Relaxed structures from a DFT study of an N vacancy near the interface of Si3N4 on the polar faces of GaN

They can include metastable forms and reference structures, such as a clean host or a free molecule. Learned potentials proposed many of the starting structures, and made any amorphous part.

A periodic cell (Ga150H42N291Si100, charge +1), relaxed in HSE06:
583
Lattice="11.0371 11.4701 0 -11.9201 11.4701 0 -0.2932 -0.2245 23.9293" pbc="T T T"
H -4.258 10.319 0.019
H 7.215 10.31 0.039
N -1.751 12.677 0.422
N 9.742 12.69 0.493
N -0.417 18.084 0.524
N 0.027 6.607 0.563
N -2.292 4.399 0.69
N -2.738 15.853 0.656
N 2.176 8.844 0.834
N -0.933 9.622 0.783
N -7.158 11.053 0.803
N 4.333 11.09 0.789
N -4.931 13.427 0.829
N 6.57 13.43 0.823
N 3.404 14.19 0.833
N 0.318 15.02 0.816
N -5.777 16.448 0.758
N 5.697 16.451 0.761
N 1.726 20.317 0.846
N -1.375 21.096 0.803
N 0.764 3.54 0.884
N 3.061 5.756 0.892
N -3.17 7.353 0.924
N -6.212 8.066 0.902
N 5.273 8.07 0.894
N -10.223 11.887 0.889
N 1.256 11.892 0.855
N -8.079 14.153 0.881
N 2.614 17.243 0.874
N -3.608 18.816 0.931
N -4.06 10.397 1.004
N 7.426 10.394 1.022
Ga -3.18 13.951 1.231
Ga -2.245 10.958 1.304
Ga 9.24 10.961 1.337
Ga -0.037 13.136 1.343
Ga 8.313 13.966 1.267
Ga 0.418 1.66 1.409
Ga -0.527 4.861 1.433
Ga 4.759 6.252 1.415
Ga 1.786 7.015 1.368
Ga -1.343 7.83 1.352
Ga 0.847 10.171 1.382
Ga 2.945 12.373 1.44
Ga -6.226 14.639 1.419
Ga 5.261 14.642 1.4
Ga -0.973 16.33 1.393
Ga 4.311 17.723 1.414
Ga 1.334 18.49 1.358
Ga -1.782 19.301 1.352
Ga 0.403 21.638 1.411
Ga 2.588 4.065 1.487
Ga -3.627 5.561 1.456
Ga -7.56 9.313 1.515
Ga 3.925 9.334 1.485
Ga -5.384 11.733 1.464
Ga 6.109 11.741 1.471
Ga -8.532 12.341 1.486
Ga 2.137 15.55 1.452
Ga -4.064 17.019 1.45
Ga -4.477 8.61 1.553
Ga 7.007 8.605 1.564
N -2.675 2.507 3.282
N -1.374 7.844 3.312
N -2.263 10.937 3.286
N 9.222 10.936 3.314
N -0.093 13.213 3.32
N -3.126 13.977 3.259
N -0.959 16.303 3.318
N 1.245 18.559 3.347
N -1.815 19.315 3.317
N 0.361 1.738 3.374
N 2.572 3.998 3.429
N -0.51 4.829 3.352
N -3.602 5.55 3.377
N 4.819 6.317 3.388
N 1.694 7.086 3.355
N -7.571 9.359 3.429
N 3.914 9.363 3.407
N 0.814 10.119 3.357
N -5.389 11.666 3.414
N 6.1 11.668 3.416
N -8.441 12.412 3.432
N 3.038 12.421 3.393
N -6.267 14.736 3.382
N 5.217 14.735 3.36
N 2.122 15.474 3.393
N -4.045 17.018 3.376
N 4.372 17.787 3.383
N 0.373 21.589 3.383
N -4.478 8.613 3.459
N 7.004 8.61 3.469
Ga 0.805 3.511 4.016
Ga -2.267 4.272 3.988
Ga 3.029 5.805 3.983
Ga -0.053 6.601 4.012
Ga -3.131 7.336 4.011
Ga 2.124 8.86 4.011
Ga -0.954 9.647 3.961
Ga -4.025 10.426 4.002
Ga 7.46 10.423 4.011
Ga 4.346 11.158 4.042
Ga -10.233 11.916 4.006
Ga 1.238 11.925 3.955
Ga -1.836 12.709 3.971
Ga 9.651 12.707 4.004
Ga -4.908 13.469 3.956
Ga 6.575 13.475 3.953
Ga -8.016 14.203 4.043
Ga 3.46 14.213 4.004
Ga 0.355 14.983 3.975
Ga -2.71 15.736 3.973
Ga -5.816 16.502 4.027
Ga 5.661 16.503 4.013
Ga 2.579 17.277 3.969
Ga -0.496 18.067 4.01
Ga -3.568 18.801 4.018
Ga 1.679 20.326 4.029
Ga -1.389 21.114 3.985
Ga -6.248 8.08 4.06
Ga 5.231 8.082 4.057
Ga -7.132 11.152 4.072
N -2.265 4.285 5.938
N -0.966 9.655 5.92
N 1.234 11.943 5.931
N -1.845 12.707 5.935
N -4.921 13.468 5.936
N 6.566 13.471 5.923
N 0.357 14.998 5.932
N -2.713 15.755 5.93
N 2.576 17.285 5.937
N -1.393 21.124 5.945
N -1.387 1.232 5.966
N 0.81 3.522 5.972
N -5.366 5.042 5.954
N 3.025 5.811 5.952
N -0.07 6.588 5.957
N -3.144 7.35 5.951
N -6.256 8.102 5.993
N 5.227 8.101 5.997
N -9.351 8.88 5.976
N 2.13 8.88 5.964
N -4.037 10.421 5.954
N 7.455 10.416 5.963
N -7.14 11.166 6.014
N 4.343 11.166 5.986
N -10.233 11.934 5.977
N -8.021 14.222 5.997
N 3.458 14.233 5.952
N -5.81 16.515 5.976
N -0.512 18.058 5.961
N -3.579 18.82 5.966
Ga 0.38 1.741 6.629
Ga -2.717 2.504 6.582
Ga 2.576 4.036 6.613
Ga -0.502 4.799 6.595
Ga -3.6 5.561 6.559
Ga -6.699 6.306 6.59
Ga 4.778 6.31 6.61
Ga 1.706 7.084 6.576
Ga -1.385 7.881 6.582
Ga -4.48 8.632 6.572
Ga 7.003 8.632 6.578
Ga -7.587 9.377 6.616
Ga 3.896 9.38 6.594
Ga -10.669 10.158 6.622
Ga 0.796 10.163 6.574
Ga -2.278 10.927 6.586
Ga 9.216 10.921 6.608
Ga -5.366 11.689 6.6
Ga 6.122 11.693 6.573
Ga -8.476 12.444 6.633
Ga 2.999 12.456 6.565
Ga -0.081 13.221 6.581
Ga -3.167 13.976 6.581
Ga -6.251 14.723 6.601
Ga 5.228 14.726 6.574
Ga 2.127 15.505 6.576
Ga -0.95 16.267 6.583
Ga -4.039 17.03 6.566
Ga 1.269 18.561 6.587
Ga -1.816 19.355 6.598
N -2.722 2.514 8.534
N -0.492 4.809 8.549
N -3.608 5.577 8.495
N -6.697 6.301 8.538
N 1.705 7.088 8.519
N -1.386 7.907 8.528
N -4.492 8.642 8.518
N 6.993 8.641 8.536
N 0.791 10.168 8.542
N -2.295 10.942 8.545
N 6.112 11.688 8.534
N 2.998 12.472 8.509
N -0.089 13.238 8.547
N -3.18 13.996 8.542
N 5.218 14.723 8.526
N 2.119 15.507 8.538
N -0.948 16.279 8.544
N -4.049 17.054 8.513
N 1.272 18.572 8.531
N 0.388 1.747 8.603
N 2.576 4.048 8.58
N 4.778 6.313 8.575
N -7.593 9.373 8.557
N 3.896 9.379 8.55
N -10.662 10.165 8.592
N 9.211 10.928 8.569
N -5.386 11.688 8.566
N -8.48 12.457 8.591
N -6.262 14.73 8.562
N -1.809 19.39 8.554
Ga -2.28 4.317 9.122
Ga -5.359 5.03 9.146
Ga -0.067 6.62 9.141
Ga -3.158 7.364 9.113
Ga -6.253 8.093 9.136
Ga 5.237 8.1 9.143
Ga 2.106 8.867 9.131
Ga 4.317 11.2 9.097
Ga -2.728 15.789 9.137
Ga -0.491 18.081 9.129
Ga -3.579 18.841 9.111
Ga -1.394 1.249 9.189
Ga 0.828 3.535 9.246
Ga 2.998 5.827 9.231
Ga -9.349 8.873 9.22
Ga -0.978 9.691 9.214
Ga -4.056 10.414 9.181
Ga 7.44 10.424 9.176
Ga -7.169 11.157 9.184
Ga 1.247 11.962 9.165
Ga -1.854 12.724 9.177
Ga -4.938 13.467 9.197
Ga 6.548 13.473 9.169
Ga -8.034 14.24 9.228
Ga 3.446 14.245 9.185
Ga 0.378 15.006 9.221
Ga -5.801 16.507 9.164
Ga 2.568 17.282 9.186
Ga -10.219 11.929 9.286
Ga -1.374 21.175 9.268
N -2.285 4.354 11.045
N -3.154 7.384 11.029
N 4.273 11.18 11.04
N -3.559 18.87 11.039
N -1.415 1.266 11.13
N -5.347 4.99 11.097
N -0.067 6.667 11.066
N -6.247 8.056 11.073
N 5.23 8.103 11.145
N 2.119 8.859 11.09
N 7.422 10.429 11.146
N -7.214 11.111 11.123
N 1.247 11.981 11.097
N -1.886 12.757 11.13
N 6.547 13.455 11.135
N 3.442 14.252 11.139
N -2.743 15.845 11.091
N -5.784 16.498 11.129
N 2.562 17.281 11.131
N -0.487 18.109 11.054
N 0.827 3.557 11.244
N 2.987 5.858 11.199
N -9.342 8.847 11.182
N -1.001 9.757 11.213
N -4.081 10.412 11.155
N -4.939 13.459 11.175
N -8.037 14.26 11.19
N 0.366 15.03 11.23
N -10.214 11.915 11.265
N -1.368 21.242 11.299
Ga 3.881 9.39 11.479
Ga -0.529 4.891 11.647
Ga -2.712 2.58 11.686
Ga -3.619 5.627 11.705
Ga -6.685 6.256 11.697
Ga -1.415 7.92 11.726
Ga -4.496 8.594 11.699
Ga 7.016 8.636 11.71
Ga -7.554 9.294 11.747
Ga 0.836 10.199 11.731
Ga -5.464 11.646 11.731
Ga 6.026 11.666 11.697
Ga -3.169 14.064 11.737
Ga -0.969 16.36 11.663
Ga -4.053 17.139 11.679
Ga -1.783 19.394 11.679
Ga 4.772 6.299 11.754
Ga -2.384 11.03 11.827
Ga 9.129 11.028 11.849
Ga 2.991 12.467 11.808
Ga -0.097 13.206 11.792
Ga -6.269 14.709 11.775
Ga 5.21 14.695 11.756
Ga 1.253 18.531 11.81
Ga 0.349 1.738 11.852
Ga 2.591 4.083 11.945
Ga 1.646 7.124 11.861
Ga -8.448 12.451 11.875
Ga 2.158 15.536 11.906
Ga -10.55 10.124 12.013
H -0.179 12.94 13.342
H 0.215 1.562 13.398
H 3.182 12.556 13.386
N -2.548 2.937 13.541
N 1.317 10.097 13.528
N 5.649 11.489 13.525
H -8.239 12.585 13.455
N -0.712 5.194 13.576
N -3.429 5.746 13.624
N 5.138 5.978 13.603
N -6.484 6.085 13.593
N -1.554 7.815 13.623
N -4.527 8.264 13.585
N 7.185 8.297 13.561
N -5.822 11.494 13.568
N -3.051 14.493 13.608
N -1.211 16.71 13.603
N -1.723 19.355 13.588
N -7.422 8.68 13.743
N 1.03 18.559 13.744
N 2.95 4.302 13.833
N 1.259 7.289 13.776
N 2.508 15.714 13.785
N -3.92 17.426 13.835
N -2.916 11.517 13.908
N 8.59 11.456 13.925
N -6.358 14.551 13.913
N 5.127 14.576 13.864
H -0.04 4.545 14.013
N -9.915 9.805 13.972
H -0.586 15.992 14.025
Si -2.35 4.554 14.075
Si -3.131 7.387 14.142
H -7.198 9.61 14.125
H -5.381 14.791 14.113
H 6.1 14.83 14.072
Si 6.387 6.88 14.246
Si -6.006 7.592 14.188
Si -2.834 16.106 14.172
Si -3.255 19.146 14.177
Si -0.312 6.825 14.276
Si 4.105 16.096 14.343
Si -0.57 18.292 14.285
H 3.874 9.81 14.383
H -0.007 14.105 14.44
Si -7.363 16.035 14.386
H 0.512 2.707 14.484
Si 1.851 8.728 14.483
N 3.605 8.827 14.47
H -2.171 11.021 14.465
H 9.328 10.971 14.481
Si 1.958 19.808 14.489
Si -4.515 11.183 14.621
Si 6.954 11.163 14.584
Si -6.295 12.798 14.629
Si 5.18 12.793 14.599
Si -3.09 13.201 14.748
Si 8.409 13.176 14.709
Si 0.672 10.727 14.903
N 0.093 14.878 15.099
N 0.568 3.457 15.176
Si 2.177 3.992 15.332
Si -10.537 10.623 15.271
N -4.655 12.837 15.325
N 6.83 12.817 15.277
Si 1.734 15.342 15.251
N -10.352 12.308 15.517
N -0.937 10.707 15.572
N 1.054 12.215 15.605
N -2.293 4.298 15.741
N -1.204 22.141 15.699
N 5.964 7.503 15.791
N 2.913 14.148 15.827
N -2.71 15.814 15.812
N -1.346 1.839 15.88
N -5.802 7.627 15.896
N -3.045 7.792 15.853
Si 4.326 8.132 15.897
N 6.567 10.136 15.866
N -4.892 10.156 15.911
N 4.222 11.873 15.905
N -7.256 11.97 15.924
N -3.287 19.505 15.862
N -0.444 6.68 16.012
N 1.177 9.4 15.988
N -1.813 13.298 15.951
N -8.588 14.313 15.97
N -0.794 18.244 16.025
N 4.248 16.261 16.071
N -7.201 16.381 16.111
Si -0.865 3.467 16.166
N -8.685 8.029 16.18
Si -1.287 14.914 16.17
Si -0.059 0.832 16.282
Si 2.59 12.583 16.295
Si -8.869 12.705 16.317
H -2.477 5.076 16.357
N 2.003 5.379 16.391
Si -4.454 8.563 16.428
Si 7.11 8.606 16.434
Si -0.575 12.202 16.368
N 1.516 16.684 16.391
H -2.805 16.583 16.465
Si 3.551 6.127 16.677
Si -1.705 7.485 16.88
Si -7.109 7.906 16.898
N -10.145 10.061 16.909
Si 5.281 10.772 16.892
Si -6.201 10.853 16.912
Si -2.034 19.076 16.945
Si -0.194 9.909 16.956
H 5.995 13.507 17.02
Si 4.08 14.77 16.953
H -5.607 13.624 17.109
Si -7.487 14.974 17.117
Si 0.519 5.739 17.183
Si 3.009 16.827 17.197
Si 0.074 17.187 17.159
N 4.341 9.268 17.283
Si -0.756 21.702 17.321
N -7.222 9.56 17.513
N -0.39 4.178 17.619
Si -8.953 9.158 17.608
N -0.824 15.661 17.605
N 5.265 13.811 17.671
H -4.683 6.042 17.849
N -1.087 8.819 17.824
N -6.325 13.884 17.787
N 2.205 12.766 17.949
H -5.123 17.487 17.858
N -0.083 0.359 18.011
N -0.401 11.547 17.962
N -9.29 12.778 17.969
N -1.513 20.386 17.974
N -2.089 6.372 18.099
N -4.388 8.749 18.137
N 7.232 8.828 18.136
N 6.402 11.545 18.138
N -2.536 17.895 18.086
N 3.62 18.138 18.092
N -5.075 11.572 18.161
N 3.061 15.427 18.183
N 3.888 6.622 18.313
H -9.873 12.031 18.312
N 3.402 3.992 18.392
H 1.642 12.033 18.359
H -3.016 13.469 18.507
N 0.608 6.705 18.63
N 0.156 18.173 18.592
Si 3.819 8.324 18.707
Si -3.562 5.959 18.8
Si -4.009 17.436 18.819
Si -4.083 10.337 18.861
Si 7.478 10.417 18.857
Si 2.241 14.161 18.941
Si -1.446 3.86 19.024
N -2.143 13.574 19.02
Si -9.268 14.089 19.047
Si -1.825 15.29 19.039
Si -6.03 12.688 19.146
Si 5.503 12.771 19.095
N -1.817 2.186 19.154
N -3.15 4.389 19.325
N -9.368 8.808 19.337
N -3.561 15.842 19.329
Si -1.035 0.695 19.446
Si 3.881 5.276 19.429
Si -0.912 6.462 19.381
N -2.44 10.602 19.415
Si -1.432 12.031 19.365
H 8.233 13.608 19.373
Si -1.361 17.939 19.379
N 2.308 8.636 19.549
Si -1.275 9.244 19.517
N 9.08 10.694 19.476
Si -4.956 8.105 19.705
Si 6.59 8.247 19.663
Si -1.769 20.749 19.66
Si 3.839 17.731 19.815
N 4.588 11.482 19.922
N 0.845 14.453 19.945
Si 1.16 18.693 19.932
N 1.24 2.89 20.02
Si 1.616 7.093 20.037
N 4.926 8.426 19.968
N -6.946 11.333 19.953
N -0.607 4.917 20.089
N -6.529 16.113 20.147
N -0.994 16.399 20.068
N -3.967 6.839 20.247
N -8.115 13.658 20.221
N 3.342 13.774 20.168
N 4.986 16.367 20.17
N -4.489 18.353 20.249
N 2.407 5.566 20.336
N -1.563 7.761 20.279
N -6.567 7.906 20.251
N -4.804 9.731 20.307
N 6.823 9.857 20.342
N 5.961 13.953 20.331
N 2.128 17.295 20.258
N -2.044 19.213 20.303
Si -4.383 4.059 20.439
N -5.446 13.77 20.421
Si -4.819 15.393 20.4
N 0.083 9.802 20.492
N -9.784 11.712 20.547
N 1.748 11.735 20.519
Si -9.75 9.995 20.606
Si 1.832 9.989 20.604
Si 0.685 16.082 20.602
Si 1.006 4.507 20.656
N -0.452 21.296 20.654
Si -6.671 9.699 20.8
Si 4.963 9.971 20.801
Si 3.359 12.201 20.828
Si 4.451 14.831 20.758
Si -8.15 12.08 20.851
Si -6.945 14.599 20.881
H -0.295 10.588 21.033
Si 0.723 13.016 21.047
Si 1.141 1.512 21.133
N -0.885 12.33 21.116
N -0.465 0.865 21.211
H -0.808 22.11 21.171
Si -2.759 7.364 21.451
H 0.19 8.155 21.506
Si -3.238 18.824 21.469
N 0.245 18.785 21.531
H -0.289 19.653 21.491
N 0.696 7.274 21.597
N -8.311 9.841 21.681
N 3.269 9.974 21.686
Si -4.186 10.056 21.91
Si 7.379 10.117 21.952
N -3.52 11.708 22.107
N -4.564 15.718 22.135
N -4.113 4.286 22.173
N 7.99 11.763 22.199
H -4.34 12.304 22.247
N -3.248 8.717 22.324
N 0.326 16.266 22.308
N -2.388 17.457 22.337
N 0.708 4.757 22.362
N -1.94 6.009 22.366
N 8.249 8.722 22.354
N -5.921 10.1 22.4
N 5.645 10.246 22.417
N 4.086 15.122 22.414
H 5.456 6.046 22.5
N -7.843 12.335 22.518
N 3.697 12.442 22.491
Si -2.089 12.677 22.471
N 1.251 13.749 22.526
N -1.794 14.455 22.489
N -7.345 14.986 22.49
Si -1.63 1.236 22.559
N 1.684 2.251 22.598
N -1.357 2.992 22.56
H -5.96 6.126 22.562
H 7.183 12.268 22.579
Si -0.618 17.669 22.631
Si -0.188 6.182 22.679
Si -2.507 4.374 22.842
Si -2.956 15.822 22.805
Si -6.125 16.147 22.937
Si 5.357 16.196 22.942
Si -7.395 10.766 22.986
Si 4.127 10.867 22.978
Si 3.003 13.889 23.041
Si -0.06 14.786 23.023
Si 0.371 3.295 23.099
Si -8.491 13.804 23.096
H 1.938 8.614 23.744
H -1.304 9.374 23.695
H -1.736 20.857 23.714
H -3.507 7.287 23.844
H -6.473 7.9 23.814
H 5.018 7.889 23.806
H 1.493 20.105 23.757
H -3.944 18.759 23.852
